Relaxed structures from a DFT study of interstitial H at the P core of the 90° Shockley partial in InP (F-43m)

They can include metastable forms and reference structures, such as a clean host or a free molecule. Learned potentials proposed many of the starting structures, and made any amorphous part.

The defect in the perfect supercell (HIn288P288, net moment 1 μB), relaxed in r2SCAN:
577
Lattice="21.7031 -20.4618 0 21.7031 20.4618 0 0 0 16.707" pbc="T T T"
P 21.702 -17.906 0
In 24.114 -17.053 0
P 16.88 -14.493 0.001
P 24.113 -14.496 0.001
In 19.291 -13.642 0.001
In 26.524 -13.644 0.001
P 12.057 -11.084 0
P 19.291 -11.085 0
P 26.522 -11.086 0.001
In 14.469 -10.232 0
In 21.702 -10.233 0
In 28.933 -10.234 0.002
P 14.469 -7.675 0
P 21.702 -7.676 0
P 28.925 -7.676 0.004
In 9.647 -6.821 0
In 16.88 -6.822 0
In 24.112 -6.822 0
In 31.332 -6.821 0.011
P 9.647 -4.264 0.001
P 16.88 -4.265 0
P 24.113 -4.265 0
P 31.344 -4.261 0.005
P 38.584 -4.263 0
In 4.827 -3.41 0.001
In 12.058 -3.412 0
In 19.291 -3.413 0
In 26.524 -3.411 0
In 33.745 -3.376 0.022
P 4.825 -0.853 0.001
P 12.058 -0.855 0.001
P 19.292 -0.856 0
P 26.525 -0.854 0
P 40.994 -0.855 0
P 33.753 -0.827 0.01
In 0 -0.001 0
In 7.236 -0.001 0.001
In 14.469 -0.002 0
In 21.703 -0.003 0
In 28.936 0 0
In 36.172 0.002 0
P 7.235 2.556 0.001
P 14.47 2.555 0
P 21.704 2.555 0
P 28.937 2.558 0
P 36.172 2.559 0.001
In 9.646 3.408 0
In 16.883 3.402 0.003
In 24.114 3.409 0
In 31.347 3.412 -0.001
In 38.583 3.411 0.001
P 9.645 5.965 0
P 16.884 5.958 0.004
P 24.115 5.966 0
P 31.348 5.97 0
In 12.058 6.814 0
In 19.293 6.813 0.003
In 26.526 6.82 0
In 33.76 6.82 0
P 12.056 9.372 0.002
P 19.298 9.37 0.006
P 26.527 9.377 0
In 14.473 10.208 0.002
In 21.707 10.227 0.002
In 28.938 10.232 0
P 14.475 12.769 0.026
P 21.714 12.786 0.007
P 28.939 12.789 0
In 16.881 13.644 0
In 24.123 13.641 0.003
P 24.119 16.198 0.003
In 19.294 17.05 -0.001
In 20.496 -17.054 2.089
P 20.496 -14.496 2.089
P 27.731 -14.496 2.089
In 15.674 -13.642 2.089
In 22.907 -13.644 2.089
P 15.674 -11.084 2.089
P 22.906 -11.086 2.089
P 30.141 -11.085 2.089
In 10.852 -10.231 2.088
In 18.085 -10.232 2.089
In 25.317 -10.233 2.089
P 10.853 -7.674 2.088
P 18.084 -7.675 2.088
P 25.314 -7.676 2.09
P 32.551 -7.675 2.091
In 13.264 -6.822 2.088
In 20.496 -6.823 2.088
In 27.723 -6.821 2.092
In 34.962 -6.821 2.1
P 6.031 -4.263 2.09
P 13.264 -4.265 2.089
P 20.496 -4.266 2.088
P 27.726 -4.263 2.09
P 34.962 -4.261 2.091
In 8.442 -3.411 2.089
In 15.675 -3.413 2.089
In 22.907 -3.412 2.088
In 30.136 -3.409 2.091
In 37.375 -3.412 2.09
P 1.206 -0.854 2.089
P 8.441 -0.854 2.089
P 15.675 -0.856 2.088
P 22.908 -0.855 2.088
P 30.14 -0.851 2.09
P 37.376 -0.854 2.089
In 3.617 -0.001 2.089
In 10.853 -0.002 2.089
In 18.088 -0.006 2.09
In 25.319 -0.001 2.087
In 32.546 0.014 2.097
In 39.788 -0.002 2.089
P 18.089 2.55 2.09
P 3.617 2.556 2.089
P 10.852 2.556 2.089
P 25.32 2.556 2.088
P 32.55 2.569 2.092
P 39.788 2.556 2.089
In 6.029 3.409 2.089
In 13.264 3.407 2.089
In 20.499 3.405 2.09
In 27.731 3.41 2.088
In 34.965 3.411 2.089
P 13.264 5.964 2.089
P 20.501 5.963 2.09
P 27.732 5.968 2.088
P 34.965 5.969 2.089
In 8.44 6.818 2.088
In 15.678 6.812 2.09
In 22.911 6.818 2.089
In 30.142 6.823 2.087
P 15.678 9.37 2.094
P 22.913 9.375 2.09
P 30.143 9.38 2.088
In 10.85 10.228 2.089
In 18.088 10.226 2.089
In 25.323 10.229 2.09
P 18.087 12.785 2.087
P 25.325 12.787 2.091
In 20.499 13.639 2.09
In 27.735 13.641 2.09
P 20.498 16.197 2.089
In 22.91 17.05 2.089
P 21.703 -17.906 4.177
In 24.114 -17.053 4.177
P 16.879 -14.496 4.177
P 24.114 -14.496 4.177
In 19.29 -13.643 4.177
In 26.525 -13.643 4.177
P 12.057 -11.083 4.177
P 19.29 -11.086 4.177
P 26.524 -11.085 4.177
In 14.469 -10.231 4.177
In 21.701 -10.234 4.177
In 28.935 -10.233 4.177
P 14.469 -7.674 4.177
P 21.699 -7.676 4.177
P 28.933 -7.675 4.177
In 9.649 -6.821 4.177
In 16.88 -6.822 4.177
In 24.108 -6.822 4.177
In 31.343 -6.82 4.177
P 9.648 -4.264 4.177
P 16.88 -4.265 4.177
P 24.11 -4.265 4.177
P 31.345 -4.262 4.177
P 38.583 -4.265 4.177
In 4.824 -3.411 4.177
In 12.059 -3.412 4.177
In 19.292 -3.415 4.177
In 26.52 -3.41 4.177
In 33.757 -3.408 4.177
P 4.823 -0.854 4.177
P 12.059 -0.854 4.177
P 19.294 -0.859 4.177
P 26.522 -0.853 4.177
P 40.994 -0.854 4.177
P 33.757 -0.85 4.177
In 0 -0.002 4.177
In 7.235 -0.001 4.177
In 14.47 -0.003 4.177
In 21.704 -0.004 4.177
In 28.932 0.002 4.177
In 36.17 -0.001 4.177
P 7.235 2.556 4.177
P 14.47 2.554 4.177
P 21.705 2.553 4.177
P 28.935 2.56 4.177
P 36.17 2.557 4.177
In 9.646 3.408 4.177
In 16.883 3.403 4.177
In 24.116 3.408 4.177
In 31.343 3.421 4.177
In 38.582 3.409 4.177
P 9.646 5.966 4.177
P 16.884 5.961 4.177
P 24.117 5.965 4.177
P 31.346 5.976 4.177
In 12.058 6.817 4.177
In 19.294 6.816 4.177
In 26.528 6.819 4.177
In 33.76 6.822 4.177
P 12.056 9.376 4.177
P 19.294 9.375 4.177
P 26.529 9.377 4.177
In 14.469 10.226 4.177
In 21.705 10.228 4.177
In 28.939 10.231 4.177
P 14.472 12.785 4.177
P 21.705 12.786 4.177
P 28.941 12.788 4.177
In 16.884 13.639 4.177
In 24.116 13.64 4.177
P 24.116 16.198 4.177
In 19.291 17.05 4.177
In 20.496 -17.054 6.265
P 20.496 -14.496 6.265
P 27.731 -14.496 6.265
In 15.674 -13.642 6.265
In 22.907 -13.644 6.265
P 15.674 -11.084 6.265
P 22.906 -11.086 6.265
P 30.141 -11.085 6.265
In 10.852 -10.231 6.266
In 18.085 -10.232 6.266
In 25.317 -10.233 6.265
P 10.853 -7.674 6.266
P 18.085 -7.675 6.266
P 25.314 -7.676 6.264
P 32.551 -7.675 6.263
In 13.264 -6.822 6.266
In 20.496 -6.823 6.266
In 27.723 -6.821 6.262
In 34.962 -6.821 6.253
P 6.031 -4.263 6.265
P 13.264 -4.265 6.266
P 20.497 -4.266 6.266
P 27.726 -4.263 6.264
P 34.962 -4.262 6.263
In 8.442 -3.411 6.265
In 15.675 -3.413 6.266
In 22.907 -3.413 6.266
In 30.136 -3.409 6.263
In 37.375 -3.412 6.265
P 1.206 -0.854 6.266
P 8.441 -0.854 6.265
P 15.675 -0.856 6.266
P 22.908 -0.855 6.266
P 30.14 -0.851 6.264
P 37.376 -0.854 6.265
In 3.617 -0.001 6.265
In 10.853 -0.002 6.265
In 18.088 -0.006 6.265
In 25.319 -0.001 6.267
In 32.546 0.014 6.257
In 39.788 -0.002 6.266
P 18.089 2.55 6.264
P 3.617 2.556 6.266
P 10.852 2.556 6.265
P 25.32 2.556 6.266
P 32.55 2.569 6.262
P 39.788 2.556 6.266
In 6.029 3.409 6.266
In 13.264 3.407 6.265
In 20.499 3.405 6.265
In 27.731 3.41 6.266
In 34.965 3.411 6.265
P 13.264 5.964 6.265
P 20.501 5.963 6.264
P 27.732 5.968 6.266
P 34.965 5.969 6.265
In 8.44 6.818 6.266
In 15.678 6.812 6.264
In 22.911 6.818 6.265
In 30.142 6.823 6.267
P 15.678 9.37 6.261
P 22.913 9.375 6.264
P 30.143 9.38 6.266
In 10.85 10.228 6.265
In 18.088 10.226 6.265
In 25.323 10.229 6.265
P 18.087 12.785 6.267
P 25.325 12.787 6.263
In 20.499 13.639 6.264
In 27.735 13.641 6.264
P 20.498 16.197 6.265
In 22.91 17.05 6.265
In 31.332 -6.821 8.343
P 31.343 -4.261 8.349
In 33.745 -3.376 8.332
P 33.753 -0.827 8.344
P 19.298 9.37 8.349
P 14.475 12.769 8.328
P 21.714 12.786 8.347
P 21.702 -17.906 8.354
In 24.114 -17.054 8.354
P 16.88 -14.493 8.353
P 24.113 -14.496 8.354
In 19.291 -13.642 8.354
In 26.524 -13.644 8.353
P 12.057 -11.084 8.354
P 19.291 -11.085 8.354
P 26.522 -11.086 8.353
In 14.469 -10.232 8.354
In 21.702 -10.233 8.354
In 28.933 -10.234 8.352
P 14.469 -7.675 8.354
P 21.702 -7.676 8.354
P 28.925 -7.676 8.35
In 9.647 -6.821 8.354
In 16.88 -6.822 8.354
In 24.112 -6.822 8.354
P 9.647 -4.264 8.354
P 16.88 -4.265 8.354
P 24.113 -4.265 8.354
P 38.584 -4.263 8.354
In 4.827 -3.41 8.353
In 12.058 -3.412 8.354
In 19.291 -3.413 8.355
In 26.524 -3.411 8.354
P 4.825 -0.853 8.353
P 12.058 -0.855 8.354
P 19.292 -0.856 8.355
P 26.525 -0.854 8.354
P 40.994 -0.854 8.354
In 0 -0.001 8.354
In 7.236 -0.001 8.354
In 14.469 -0.002 8.354
In 21.703 -0.003 8.354
In 28.936 0 8.354
In 36.172 0.002 8.354
P 7.235 2.556 8.354
P 14.47 2.555 8.354
P 21.704 2.555 8.354
P 28.937 2.558 8.354
P 36.172 2.559 8.354
In 9.646 3.408 8.354
In 16.883 3.403 8.351
In 24.114 3.409 8.354
In 31.347 3.412 8.355
In 38.583 3.411 8.353
P 9.645 5.965 8.354
P 16.884 5.958 8.351
P 24.115 5.966 8.354
P 31.348 5.97 8.355
In 12.058 6.814 8.354
In 19.293 6.813 8.351
In 26.526 6.82 8.354
In 33.76 6.82 8.354
P 12.056 9.372 8.352
P 26.527 9.377 8.354
In 14.473 10.208 8.352
In 21.707 10.227 8.352
In 28.938 10.232 8.354
P 28.939 12.789 8.354
In 16.881 13.644 8.354
In 24.123 13.641 8.351
P 24.119 16.198 8.352
In 19.294 17.05 8.355
In 34.899 -6.792 10.33
In 20.497 -17.052 10.442
P 20.496 -14.494 10.442
P 27.729 -14.497 10.442
In 15.674 -13.642 10.442
In 22.908 -13.642 10.442
P 15.674 -11.085 10.442
P 22.907 -11.085 10.442
P 30.135 -11.09 10.44
In 10.852 -10.231 10.442
In 18.085 -10.232 10.442
In 25.319 -10.233 10.442
P 10.852 -7.674 10.442
P 18.085 -7.675 10.442
P 25.318 -7.675 10.443
P 32.525 -7.692 10.432
In 13.263 -6.822 10.442
In 20.496 -6.823 10.442
In 27.729 -6.822 10.444
P 6.03 -4.263 10.442
P 13.263 -4.264 10.442
P 20.497 -4.266 10.443
P 27.73 -4.264 10.442
P 34.945 -4.231 10.407
In 8.442 -3.411 10.442
In 15.675 -3.412 10.442
In 22.908 -3.412 10.443
In 30.142 -3.411 10.44
In 37.376 -3.417 10.445
P 1.209 -0.852 10.442
P 8.441 -0.854 10.442
P 15.675 -0.855 10.442
P 22.909 -0.855 10.442
P 30.143 -0.853 10.442
P 37.377 -0.856 10.442
In 3.62 -0.001 10.441
In 10.853 -0.002 10.442
In 18.086 -0.003 10.443
In 25.32 -0.001 10.442
In 32.553 0.003 10.444
In 39.788 0.001 10.441
P 3.617 2.557 10.442
P 10.852 2.555 10.442
P 18.086 2.554 10.442
P 25.32 2.556 10.442
P 32.553 2.56 10.443
P 39.788 2.559 10.441
In 6.028 3.407 10.442
In 13.264 3.409 10.442
In 20.497 3.407 10.442
In 27.731 3.41 10.443
In 34.966 3.41 10.442
P 13.264 5.966 10.443
P 20.498 5.964 10.442
P 27.732 5.967 10.443
P 34.966 5.968 10.442
In 8.437 6.814 10.443
In 15.677 6.817 10.439
In 22.909 6.818 10.442
In 30.142 6.822 10.442
P 15.676 9.373 10.442
P 22.911 9.376 10.442
P 30.143 9.379 10.442
In 10.846 10.209 10.444
In 18.088 10.208 10.437
In 25.322 10.23 10.442
P 18.111 12.769 10.423
P 25.323 12.788 10.442
In 20.517 13.64 10.435
In 27.734 13.641 10.442
P 20.505 16.199 10.442
In 22.915 17.052 10.44
P 21.708 -17.895 12.531
In 24.119 -17.048 12.531
P 16.88 -14.495 12.531
P 24.115 -14.491 12.531
In 19.291 -13.643 12.531
In 26.527 -13.642 12.531
P 12.057 -11.084 12.531
P 19.291 -11.085 12.531
P 26.524 -11.084 12.531
In 14.469 -10.232 12.531
In 21.702 -10.233 12.531
In 28.936 -10.233 12.531
P 14.469 -7.675 12.531
P 21.702 -7.676 12.531
P 28.937 -7.675 12.531
In 9.647 -6.821 12.531
In 16.88 -6.822 12.531
In 24.112 -6.822 12.531
In 31.348 -6.817 12.531
H 36.173 -5.705 12.53
P 9.647 -4.264 12.531
P 16.88 -4.265 12.531
P 24.114 -4.265 12.531
P 31.348 -4.262 12.531
P 38.625 -4.231 12.531
In 4.825 -3.412 12.531
In 12.058 -3.412 12.531
In 19.291 -3.413 12.531
In 26.525 -3.411 12.531
In 33.762 -3.415 12.531
P 4.823 -0.855 12.531
P 12.058 -0.854 12.531
P 19.292 -0.856 12.531
P 26.526 -0.854 12.531
P 33.76 -0.855 12.531
P 41.008 -0.828 12.531
In 0.013 0.012 12.531
In 7.234 -0.004 12.531
In 14.469 -0.002 12.531
In 21.703 -0.002 12.531
In 28.937 -0.001 12.531
In 36.171 -0.001 12.531
P 7.232 2.553 12.531
P 14.469 2.556 12.531
P 21.703 2.555 12.531
P 28.937 2.557 12.531
P 36.171 2.557 12.531
In 9.643 3.404 12.531
In 16.88 3.408 12.531
In 24.114 3.409 12.531
In 31.347 3.413 12.531
In 38.583 3.41 12.531
P 9.641 5.96 12.531
P 16.88 5.966 12.531
P 24.115 5.966 12.531
P 31.348 5.97 12.531
In 12.054 6.818 12.531
In 19.292 6.814 12.531
In 26.526 6.82 12.531
In 33.76 6.82 12.531
P 12.056 9.374 12.531
P 19.295 9.372 12.531
P 26.527 9.377 12.531
In 21.705 10.228 12.531
In 28.938 10.231 12.531
In 14.469 10.291 12.531
P 21.709 12.786 12.531
P 28.939 12.788 12.531
P 14.47 13.299 12.531
In 24.12 13.641 12.531
In 17.014 13.669 12.531
P 24.117 16.198 12.531
In 19.32 17.084 12.531
In 20.497 -17.052 14.62
P 20.496 -14.494 14.619
P 27.729 -14.497 14.62
In 15.674 -13.642 14.619
In 22.908 -13.642 14.619
P 15.674 -11.085 14.619
P 22.907 -11.085 14.619
P 30.135 -11.09 14.621
In 10.852 -10.231 14.619
In 18.085 -10.232 14.619
In 25.319 -10.233 14.619
P 10.852 -7.674 14.619
P 18.085 -7.675 14.619
P 25.318 -7.675 14.619
P 32.525 -7.692 14.629
In 13.263 -6.822 14.619
In 20.496 -6.823 14.619
In 27.729 -6.822 14.618
P 6.03 -4.263 14.619
P 13.263 -4.264 14.619
P 20.497 -4.266 14.619
P 27.73 -4.264 14.619
In 8.442 -3.411 14.619
In 15.675 -3.412 14.619
In 22.908 -3.412 14.618
In 30.142 -3.411 14.621
In 37.376 -3.417 14.617
P 1.209 -0.852 14.62
P 8.441 -0.854 14.619
P 15.675 -0.855 14.619
P 22.909 -0.855 14.619
P 30.143 -0.853 14.619
P 37.377 -0.856 14.619
In 3.62 -0.001 14.62
In 10.853 -0.002 14.619
In 18.086 -0.003 14.618
In 25.32 -0.001 14.619
In 32.553 0.003 14.617
In 39.788 0.001 14.62
P 3.617 2.557 14.619
P 10.852 2.555 14.619
P 18.086 2.554 14.619
P 25.32 2.556 14.619
P 32.553 2.56 14.618
P 39.788 2.559 14.62
In 6.029 3.407 14.619
In 13.264 3.409 14.619
In 20.497 3.407 14.619
In 27.731 3.41 14.618
In 34.966 3.41 14.619
P 13.264 5.966 14.618
P 20.498 5.964 14.62
P 27.732 5.967 14.619
P 34.966 5.968 14.619
In 8.437 6.814 14.618
In 15.677 6.817 14.622
In 22.909 6.818 14.619
In 30.142 6.822 14.619
P 15.676 9.373 14.62
P 22.911 9.376 14.619
P 30.143 9.379 14.619
In 10.846 10.209 14.617
In 18.088 10.208 14.624
In 25.322 10.23 14.619
P 18.111 12.769 14.639
P 25.323 12.788 14.62
In 20.517 13.64 14.626
In 27.734 13.641 14.619
P 20.505 16.199 14.619
In 22.915 17.052 14.621
In 34.899 -6.792 14.731
P 34.945 -4.231 14.654
